Relaxed structures from a DFT study of these cases:
- a layer of atomic O on the Ir(111) surface; 10.3 O atoms/nm²
- subsurface interstitial O under the Ir(111) surface
- inward diffusion of O at the Ir(111) surface
- outward diffusion of O at the Ir(111) surface
- the transition state for diffusion of O into the Ir(111) surface

They can include metastable forms, forms that only their symmetry keeps from distorting, and reference structures, such as a clean host or a free molecule. Many lattices were held, and may come from another functional. Learned potentials proposed many of the starting structures, and made any amorphous part.

A slab (54 Ir and 6 O atoms), relaxed in rev-vdW-DF2 with the first 18 atoms held:
60
Lattice="8.1915 0 0 -4.0958 7.0941 0 0 0 24.6" pbc="T T F"
Ir 1.365 0.788 5.5
Ir 4.096 0.788 5.5
Ir 6.826 0.788 5.5
Ir 0 3.153 5.5
Ir 2.731 3.153 5.5
Ir 5.461 3.153 5.5
Ir -1.365 5.518 5.5
Ir 1.365 5.518 5.5
Ir 4.096 5.518 5.5
Ir 0 0 7.73
Ir 2.731 0 7.73
Ir 5.461 0 7.73
Ir -1.365 2.365 7.73
Ir 1.365 2.365 7.73
Ir 4.096 2.365 7.73
Ir -2.73 4.729 7.73
Ir 0 4.729 7.73
Ir 2.73 4.729 7.73
Ir 0.001 1.582 9.935
Ir 2.736 1.573 9.935
Ir 5.456 1.573 9.935
Ir -1.36 3.938 9.935
Ir 1.361 3.938 9.935
Ir 4.097 3.946 9.935
Ir -2.735 6.303 9.935
Ir 0.001 6.311 9.935
Ir 2.736 6.302 9.935
Ir 1.368 0.786 12.143
Ir 6.829 0.786 12.144
Ir 2.733 3.151 12.144
Ir 5.464 3.151 12.143
Ir -1.363 5.516 12.144
Ir 1.368 5.515 12.143
Ir 4.099 0.786 12.212
Ir 0.003 3.151 12.212
Ir 4.098 5.515 12.212
Ir 2.738 0 14.395
Ir 5.46 0 14.395
Ir -1.358 2.365 14.395
Ir 1.364 2.365 14.395
Ir 4.099 2.358 14.395
Ir 0.003 4.723 14.395
Ir 2.738 4.73 14.395
Ir 5.46 4.729 14.395
Ir 4.099 7.087 14.395
Ir 2.787 1.543 16.635
Ir 5.412 1.544 16.635
Ir 0.005 1.634 16.635
Ir -1.309 3.907 16.635
Ir 1.317 3.909 16.635
Ir 4.101 3.999 16.635
Ir -2.779 6.273 16.635
Ir 2.787 6.272 16.635
Ir 0.005 6.364 16.635
O 1.37 0.785 17.924
O 6.83 0.785 17.923
O 2.734 3.15 17.923
O 5.466 3.15 17.925
O -1.361 5.515 17.923
O 1.37 5.515 17.925

A slab (54 Ir and 6 O atoms), relaxed in rev-vdW-DF2 with the first 18 atoms held:
60
Lattice="8.1915 0 0 -4.0958 7.0941 0 0 0 24.6" pbc="T T F"
Ir 1.365 0.788 5.5
Ir 4.096 0.788 5.5
Ir 6.826 0.788 5.5
Ir 0 3.153 5.5
Ir 2.731 3.153 5.5
Ir 5.461 3.153 5.5
Ir -1.365 5.518 5.5
Ir 1.365 5.518 5.5
Ir 4.096 5.518 5.5
Ir 0 0 7.73
Ir 2.731 0 7.73
Ir 5.461 0 7.73
Ir -1.365 2.365 7.73
Ir 1.365 2.365 7.73
Ir 4.096 2.365 7.73
Ir -2.73 4.729 7.73
Ir 0 4.729 7.73
Ir 2.73 4.729 7.73
Ir 0.001 1.579 9.932
Ir 2.732 1.573 9.925
Ir 5.456 1.572 9.94
Ir -1.371 3.946 9.943
Ir 1.363 3.941 9.926
Ir 4.098 3.943 9.927
Ir -2.733 6.293 9.947
Ir 0.002 6.31 9.941
Ir 2.733 6.302 9.945
Ir 1.366 0.775 12.131
Ir 2.758 3.172 12.135
Ir 1.366 5.513 12.149
Ir 4.09 0.781 12.211
Ir 6.825 0.789 12.163
Ir 5.462 3.15 12.164
Ir -0.035 3.175 12.16
Ir -1.351 5.521 12.194
Ir 4.114 5.526 12.206
Ir 1.381 2.391 14.18
Ir 5.443 0.003 14.384
Ir -1.336 2.37 14.413
Ir 4.069 2.366 14.377
Ir 2.745 4.711 14.389
Ir 4.089 7.085 14.407
Ir 2.725 0.014 14.458
Ir 0.019 4.722 14.486
Ir 5.46 4.727 14.464
O 1.36 2.447 16.167
Ir 5.441 1.576 16.584
Ir 2.69 6.259 16.577
Ir -0.236 1.408 16.739
Ir -1.311 3.822 16.721
Ir 4.101 3.958 16.697
Ir -2.879 6.298 16.677
Ir 0.059 6.398 16.673
Ir 2.912 1.462 16.925
Ir 1.259 4.138 17.116
O -1.412 5.513 17.856
O 1.221 0.713 18.044
O 5.479 3.063 18
O 2.788 3.187 18.094
O 1.401 5.847 18.143

A slab (54 Ir and 6 O atoms), relaxed in rev-vdW-DF2 with the first 18 atoms held:
60
Lattice="8.1915 0 0 -4.0958 7.0941 0 0 0 24.6" pbc="T T F"
Ir 1.365 0.788 5.5
Ir 4.096 0.788 5.5
Ir 6.826 0.788 5.5
Ir 0 3.153 5.5
Ir 2.731 3.153 5.5
Ir 5.461 3.153 5.5
Ir -1.365 5.518 5.5
Ir 1.365 5.518 5.5
Ir 4.096 5.518 5.5
Ir 0 0 7.73
Ir 2.731 0 7.73
Ir 5.461 0 7.73
Ir -1.365 2.365 7.73
Ir 1.365 2.365 7.73
Ir 4.096 2.365 7.73
Ir -2.73 4.729 7.73
Ir 0 4.729 7.73
Ir 2.73 4.729 7.73
Ir 0.002 1.583 9.945
Ir 2.729 1.58 9.944
Ir 1.366 3.906 9.913
Ir 4.095 3.941 9.95
Ir -2.734 6.306 9.946
Ir -0.03 6.33 9.918
Ir 2.766 6.321 9.918
Ir 5.456 1.577 9.952
Ir -1.363 3.94 9.954
Ir 1.368 5.514 11.92
Ir 1.369 0.787 12.19
Ir 4.099 0.782 12.234
Ir 6.827 0.79 12.178
Ir -0.012 3.155 12.241
Ir 2.735 3.157 12.217
Ir 5.461 3.156 12.162
Ir -1.36 5.511 12.179
Ir 4.108 5.518 12.238
O 1.382 5.484 13.874
Ir 4.072 2.339 14.426
Ir 1.368 2.392 14.444
Ir 5.461 0.224 14.542
Ir -1.352 2.359 14.454
Ir -2.719 4.757 14.457
Ir -1.34 7.088 14.471
Ir 4.08 7.078 14.457
Ir -0.193 4.611 14.604
Ir 2.95 4.601 14.589
Ir 2.748 1.546 16.739
Ir -0.03 1.573 16.668
Ir 5.458 1.615 16.712
Ir -2.834 6.315 16.716
Ir 2.741 6.318 16.681
Ir 0.056 6.417 16.74
Ir -1.345 3.812 16.795
Ir 1.307 3.937 16.767
Ir 4.167 3.976 16.825
O -1.372 5.517 17.924
O 1.269 0.814 18.028
O 2.741 3.149 18.017
O 1.42 5.595 18.045
O 5.501 3.037 18.187

A slab (54 Ir and 6 O atoms), relaxed in rev-vdW-DF2 with the first 18 atoms held:
60
Lattice="8.1915 0 0 -4.0958 7.0941 0 0 0 24.6" pbc="T T F"
Ir 1.365 0.788 5.5
Ir 4.096 0.788 5.5
Ir 6.826 0.788 5.5
Ir 0 3.153 5.5
Ir 2.731 3.153 5.5
Ir 5.461 3.153 5.5
Ir -1.365 5.518 5.5
Ir 1.365 5.518 5.5
Ir 4.096 5.518 5.5
Ir 0 0 7.73
Ir 2.731 0 7.73
Ir 5.461 0 7.73
Ir -1.365 2.365 7.73
Ir 1.365 2.365 7.73
Ir 4.096 2.365 7.73
Ir -2.73 4.729 7.73
Ir 0 4.729 7.73
Ir 2.73 4.729 7.73
Ir -0.002 1.58 9.945
Ir 2.732 1.58 9.948
Ir 5.459 1.573 9.946
Ir -1.361 3.908 9.919
Ir 1.367 3.938 9.948
Ir 4.092 3.941 9.948
Ir -2.762 6.319 9.919
Ir 0.027 6.326 9.919
Ir 2.734 6.306 9.945
Ir -1.365 5.518 11.936
Ir 1.375 0.784 12.168
Ir 4.096 0.782 12.234
Ir 6.826 0.788 12.2
Ir -0.005 3.156 12.234
Ir 2.731 3.152 12.202
Ir 5.46 3.163 12.168
Ir 1.358 5.511 12.168
Ir 4.101 5.521 12.234
O -1.365 5.518 13.905
Ir 1.357 2.358 14.413
Ir 4.106 2.361 14.413
Ir 2.729 4.739 14.414
Ir 5.441 0.006 14.457
Ir -1.349 2.379 14.457
Ir 4.1 7.073 14.457
Ir 2.739 0.239 14.601
Ir 0.203 4.603 14.6
Ir 5.251 4.617 14.601
Ir -0.021 1.57 16.662
Ir 5.477 1.561 16.662
Ir -1.287 3.856 16.749
Ir -2.843 6.281 16.749
Ir 2.736 6.327 16.662
Ir 0.035 6.415 16.749
Ir 2.766 1.606 16.826
Ir 1.374 3.895 16.825
Ir 4.053 3.957 16.826
O 1.267 0.815 18.034
O 5.486 3.054 18.035
O -1.365 5.518 17.954
O 1.438 5.588 18.034
O 2.731 3.153 18.204

A slab (54 Ir and 6 O atoms), relaxed in rev-vdW-DF2 with the first 18 atoms held:
60
Lattice="8.1915 0 0 -4.0958 7.0941 0 0 0 24.6" pbc="T T F"
Ir 1.365 0.788 5.5
Ir 4.096 0.788 5.5
Ir 6.826 0.788 5.5
Ir 0 3.153 5.5
Ir 2.731 3.153 5.5
Ir 5.461 3.153 5.5
Ir -1.365 5.518 5.5
Ir 1.365 5.518 5.5
Ir 4.096 5.518 5.5
Ir 0 0 7.73
Ir 2.731 0 7.73
Ir 5.461 0 7.73
Ir -1.365 2.365 7.73
Ir 1.365 2.365 7.73
Ir 4.096 2.365 7.73
Ir -2.73 4.729 7.73
Ir 0 4.729 7.73
Ir 2.73 4.729 7.73
Ir 0.002 1.581 9.948
Ir 2.733 1.576 9.941
Ir 5.455 1.569 9.947
Ir -1.375 3.947 9.922
Ir 1.364 3.938 9.948
Ir 4.102 3.951 9.913
Ir -2.736 6.293 9.913
Ir 0.005 6.314 9.949
Ir 2.729 6.307 9.952
Ir 1.365 0.602 12.094
Ir -0.187 3.268 12.141
Ir 2.908 3.266 12.115
Ir 4.087 0.791 12.24
Ir 6.833 0.795 12.18
Ir 5.459 3.139 12.182
Ir -1.356 5.539 12.198
Ir 1.362 5.512 12.168
Ir 4.092 5.538 12.256
O 1.368 2.375 12.917
Ir 5.458 0.003 14.434
Ir 4.086 2.366 14.437
Ir 2.742 4.707 14.439
Ir -1.34 2.361 14.452
Ir -2.732 4.734 14.488
Ir -0.002 4.707 14.482
Ir -1.354 7.087 14.498
Ir 4.091 7.089 14.464
Ir 1.403 2.345 14.867
Ir 5.473 1.548 16.667
Ir -1.327 3.828 16.716
Ir 4.105 3.972 16.725
Ir -2.848 6.299 16.711
Ir 2.727 6.307 16.656
Ir 0.091 6.39 16.739
Ir -0.087 1.544 16.802
Ir 1.288 3.993 16.838
Ir 2.811 1.474 16.876
O -1.366 5.501 17.894
O 5.472 3.066 18.03
O 2.737 3.161 18.032
O 1.252 0.744 18.097
O 1.437 5.645 18.11

A slab (54 Ir and 6 O atoms), relaxed in rev-vdW-DF2 with the first 18 atoms held:
60
Lattice="8.1915 0 0 -4.0958 7.0941 0 0 0 24.6" pbc="T T F"
Ir 1.365 0.788 5.5
Ir 4.096 0.788 5.5
Ir 6.826 0.788 5.5
Ir 0 3.153 5.5
Ir 2.731 3.153 5.5
Ir 5.461 3.153 5.5
Ir -1.365 5.518 5.5
Ir 1.365 5.518 5.5
Ir 4.096 5.518 5.5
Ir 0 0 7.73
Ir 2.731 0 7.73
Ir 5.461 0 7.73
Ir -1.365 2.365 7.73
Ir 1.365 2.365 7.73
Ir 4.096 2.365 7.73
Ir -2.73 4.729 7.73
Ir 0 4.729 7.73
Ir 2.73 4.729 7.73
Ir 0 1.584 9.936
Ir 2.729 1.581 9.93
Ir -1.36 3.937 9.922
Ir 1.366 3.936 9.937
Ir 4.096 3.937 9.927
Ir -2.73 6.303 9.931
Ir 0.007 6.31 9.948
Ir 2.728 6.307 9.934
Ir 5.462 1.563 9.955
Ir 1.369 0.785 12.139
Ir -1.359 5.518 12.131
Ir 4.097 0.78 12.176
Ir 6.828 0.792 12.175
Ir 2.727 3.148 12.194
Ir -0.009 3.157 12.213
Ir 5.459 3.15 12.153
Ir 1.364 5.511 12.169
Ir 4.067 5.532 12.157
Ir -2.744 4.775 14.228
Ir 5.443 0.017 14.43
Ir 1.36 2.347 14.389
Ir -1.358 2.382 14.43
Ir 4.111 2.38 14.374
Ir -0.004 4.731 14.432
Ir 2.745 4.711 14.397
Ir -1.371 7.086 14.413
Ir 4.098 7.083 14.404
O -2.766 4.886 16.221
Ir 2.752 1.539 16.541
Ir 0.016 1.511 16.613
Ir 5.466 1.567 16.613
Ir 2.674 6.304 16.603
Ir 1.364 3.846 16.687
Ir -0.016 6.406 16.655
Ir -1.157 3.807 16.821
Ir 3.932 3.97 17.148
Ir -3.126 6.416 17.545
O 1.361 5.542 17.949
O 5.548 2.982 18.039
O -1.302 5.569 18.021
O 2.53 2.94 18.1
O 0.535 0.9 18.472

A slab (54 Ir and 6 O atoms), relaxed in rev-vdW-DF2 with the first 18 atoms held:
60
Lattice="8.1915 0 0 -4.0958 7.0941 0 0 0 24.6" pbc="T T F"
Ir 1.365 0.788 5.5
Ir 4.096 0.788 5.5
Ir 6.826 0.788 5.5
Ir 0 3.153 5.5
Ir 2.731 3.153 5.5
Ir 5.461 3.153 5.5
Ir -1.365 5.518 5.5
Ir 1.365 5.518 5.5
Ir 4.096 5.518 5.5
Ir 0 0 7.73
Ir 2.731 0 7.73
Ir 5.461 0 7.73
Ir -1.365 2.365 7.73
Ir 1.365 2.365 7.73
Ir 4.096 2.365 7.73
Ir -2.73 4.729 7.73
Ir 0 4.729 7.73
Ir 2.73 4.729 7.73
Ir -0.003 1.58 9.933
Ir 2.733 1.577 9.928
Ir -1.361 3.939 9.923
Ir 1.367 3.936 9.934
Ir 4.095 3.943 9.926
Ir -2.734 6.303 9.939
Ir -0.001 6.305 9.934
Ir 2.734 6.305 9.93
Ir 5.463 1.574 9.971
Ir 1.376 0.787 12.131
Ir -1.367 5.515 12.141
Ir 1.364 5.505 12.137
Ir 4.092 0.775 12.181
Ir 6.84 0.782 12.176
Ir -0.003 3.161 12.192
Ir 2.731 3.152 12.181
Ir 5.46 3.16 12.152
Ir 4.102 5.521 12.196
Ir 1.349 2.367 14.373
Ir 4.103 2.36 14.359
Ir 6.822 2.367 14.373
Ir -2.737 4.744 14.396
Ir 2.751 4.742 14.375
Ir -0.02 4.755 14.433
Ir -4.059 7.093 14.431
Ir -1.393 7.081 14.416
Ir 1.362 7.075 14.383
Ir 2.729 1.602 16.518
Ir -0.062 1.654 16.549
Ir 5.465 1.435 16.575
Ir -1.417 3.942 16.616
Ir 2.814 6.322 16.583
Ir -0.063 6.367 16.635
Ir 4.093 3.927 16.681
Ir 1.288 3.957 16.662
O -2.816 5.146 17.629
O 5.536 2.826 17.926
O 2.646 3.102 17.942
O 1.421 5.568 17.909
Ir -2.898 7.043 18.006
O -1.08 6.605 18.349
O 0.16 1.399 18.529

A slab (54 Ir and 6 O atoms), relaxed in rev-vdW-DF2 with the first 18 atoms held:
60
Lattice="8.1915 0 0 -4.0958 7.0941 0 0 0 24.6" pbc="T T F"
Ir 1.365 0.788 5.5
Ir 4.096 0.788 5.5
Ir 6.826 0.788 5.5
Ir 0 3.153 5.5
Ir 2.731 3.153 5.5
Ir 5.461 3.153 5.5
Ir -1.365 5.518 5.5
Ir 1.365 5.518 5.5
Ir 4.096 5.518 5.5
Ir 0 0 7.73
Ir 2.731 0 7.73
Ir 5.461 0 7.73
Ir -1.365 2.365 7.73
Ir 1.365 2.365 7.73
Ir 4.096 2.365 7.73
Ir -2.73 4.729 7.73
Ir 0 4.729 7.73
Ir 2.73 4.729 7.73
Ir 2.726 1.582 9.948
Ir 5.456 1.561 9.912
Ir -1.361 3.94 9.947
Ir 1.366 3.934 9.946
Ir 4.095 3.942 9.942
Ir -2.732 6.303 9.949
Ir 0.012 6.32 9.912
Ir 2.722 6.314 9.92
Ir 0.006 1.589 9.951
Ir 5.453 2.957 12.091
Ir -1.194 5.624 12.1
Ir 3.912 5.624 12.132
Ir 1.368 0.779 12.17
Ir 6.842 0.807 12.202
Ir -0.012 3.162 12.244
Ir 2.737 3.156 12.223
Ir 1.358 5.505 12.183
Ir 4.086 0.789 12.254
O -2.726 4.731 12.914
Ir 1.379 2.37 14.423
Ir 2.752 4.723 14.434
Ir 5.458 0.011 14.468
Ir -1.344 2.366 14.474
Ir 4.091 2.365 14.454
Ir 0.003 4.719 14.5
Ir -1.362 7.09 14.494
Ir 4.099 7.059 14.462
Ir -2.681 4.705 14.867
Ir 0.007 1.553 16.666
Ir 5.473 1.565 16.664
Ir 2.721 6.339 16.66
Ir 0.053 6.404 16.714
Ir 2.758 1.546 16.757
Ir -1.227 3.8 16.832
Ir 1.356 3.91 16.76
Ir -2.878 6.33 16.827
Ir 4.061 3.992 16.86
O -1.347 5.527 17.945
O 1.431 5.588 18.028
O 1.277 0.853 18.088
O 5.499 3.032 18.067
O 2.695 3.115 18.094

A slab (54 Ir and 6 O atoms), relaxed in rev-vdW-DF2 with the first 18 atoms held:
60
Lattice="8.1915 0 0 -4.0958 7.0941 0 0 0 24.6" pbc="T T F"
Ir 1.365 0.788 5.5
Ir 4.096 0.788 5.5
Ir 6.826 0.788 5.5
Ir 0 3.153 5.5
Ir 2.731 3.153 5.5
Ir 5.461 3.153 5.5
Ir -1.365 5.518 5.5
Ir 1.365 5.518 5.5
Ir 4.096 5.518 5.5
Ir 0 0 7.73
Ir 2.731 0 7.73
Ir 5.461 0 7.73
Ir -1.365 2.365 7.73
Ir 1.365 2.365 7.73
Ir 4.096 2.365 7.73
Ir -2.73 4.729 7.73
Ir 0 4.729 7.73
Ir 2.73 4.729 7.73
Ir 2.74 1.57 9.932
Ir 1.351 3.946 9.928
Ir 4.079 3.951 9.904
Ir -2.721 6.301 9.937
Ir -0.01 6.315 9.939
Ir 2.716 6.315 9.926
Ir 0.002 1.582 9.953
Ir 5.459 1.576 9.955
Ir -1.361 3.937 9.958
Ir 2.645 3.135 12.087
Ir 5.431 3.17 12.058
Ir 1.337 5.528 12.147
Ir 4.058 5.611 12.089
Ir 1.383 0.781 12.154
Ir 6.83 0.804 12.198
Ir -0.015 3.151 12.246
Ir -1.401 5.503 12.22
Ir 4.102 0.807 12.265
O 4.482 3.746 13.824
Ir 2.739 4.735 14.322
Ir 1.493 2.333 14.399
Ir -3.989 6.984 14.428
Ir -1.246 2.306 14.5
Ir 0.158 4.651 14.504
Ir 1.479 7.022 14.461
Ir -1.278 7.05 14.474
Ir 4.18 2.068 14.728
Ir -2.372 4.787 14.748
Ir 0.145 1.485 16.654
Ir 1.502 3.831 16.736
Ir 2.895 6.226 16.654
Ir 5.648 1.432 16.782
Ir -1.107 3.735 16.821
Ir 4.285 3.928 16.849
Ir -2.724 6.279 16.813
Ir 0.196 6.3 16.754
Ir 2.865 1.411 16.86
O 2.869 3.064 18.048
O -1.225 5.449 17.963
O 1.587 5.483 18.022
O 1.331 0.757 18.146
O 5.682 2.95 18.098
